Relaxed structures: InAs0.375P0.625/In0.6875Al0.3125P on InP(001)

Each layer is strained to the substrate's lattice, and an alloy is one quasirandom cell.

A superlattice of the two layers (Al6As11In42P37), relaxed in r2SCAN:
96
Lattice="8.3226 0 0 0 8.3226 0 0 0 34.9135" pbc="T T T"
In 8.285 4.157 0.723
In 8.284 0.003 0.764
In 4.202 4.168 0.786
In 4.202 8.308 0.801
As 2.062 4.168 2.273
P 6.263 4.169 2.27
As 2.069 8.313 2.292
P 6.256 8.313 2.289
In 6.25 2.083 3.733
In 2.076 2.083 3.819
In 6.285 6.237 3.768
In 2.035 6.236 3.851
As 4.185 2.081 5.331
As 8.301 2.08 5.34
As 4.181 6.24 5.323
P 8.3 6.241 5.322
In 8.315 4.21 6.84
In 8.315 8.272 6.842
In 4.166 4.164 6.889
In 4.166 8.319 6.89
P 2.064 4.176 8.324
P 6.257 4.176 8.325
P 2.063 8.306 8.331
P 6.258 8.306 8.332
In 2.031 2.084 9.775
In 6.289 2.084 9.758
In 2.076 6.237 9.821
In 6.247 6.237 9.804
As 4.171 2.086 11.274
P 8.31 2.092 11.284
P 4.173 6.234 11.265
P 8.311 6.23 11.281
In 8.281 8.32 12.721
In 4.205 4.211 12.789
In 8.282 4.163 12.768
In 4.205 8.271 12.765
As 2.067 8.302 14.245
P 6.257 8.304 14.249
As 2.081 4.181 14.3
P 6.244 4.18 14.3
In 6.222 2.058 15.714
In 2.106 2.056 15.795
In 6.273 6.266 15.773
In 2.048 6.267 15.857
As 8.304 2.069 17.275
P 8.3 6.255 17.306
As 4.186 1.966 17.355
As 4.183 6.358 17.358
Al 4.17 0 18.825
In 4.171 4.16 18.779
In 8.315 4.194 18.771
In 8.313 8.293 18.817
P 2.195 -0.001 20.175
P 6.127 0.007 20.185
P 2.08 4.163 20.213
P 6.244 4.154 20.222
In 6.202 6.24 21.643
In 2.116 2.084 21.667
In 6.208 2.083 21.678
In 2.126 6.24 21.664
P 8.31 6.252 23.043
P 0.002 2.074 23.088
P 4.159 2.187 23.201
P 4.18 6.136 23.169
Al 4.178 4.18 24.53
In 8.299 4.183 24.524
In 4.183 8.307 24.518
In 8.298 8.304 24.517
P 6.126 4.164 25.946
P 2.191 4.268 25.855
P 2.08 8.22 25.918
P 6.239 0.001 26.01
In 2.119 2.089 27.207
Al 6.205 2.083 27.216
Al 2.115 6.24 27.204
Al 6.208 6.242 27.211
P 0.001 6.221 28.38
P 8.222 2.102 28.467
P 4.161 6.34 28.504
P 4.265 1.985 28.596
In 4.177 4.185 29.91
In 8.307 4.184 29.906
Al 4.178 8.304 29.898
In 8.308 8.302 29.866
P 2.18 0 31.226
P 6.144 8.303 31.249
P 2.081 4.16 31.34
P 6.242 4.176 31.366
In 6.216 2.05 32.745
In 2.108 2.051 32.76
In 2.1 6.27 32.755
In 6.226 6.271 32.77
P 8.313 2.058 34.185
P 4.166 6.25 34.241
P 8.321 6.263 34.199
P 4.173 2.07 34.253
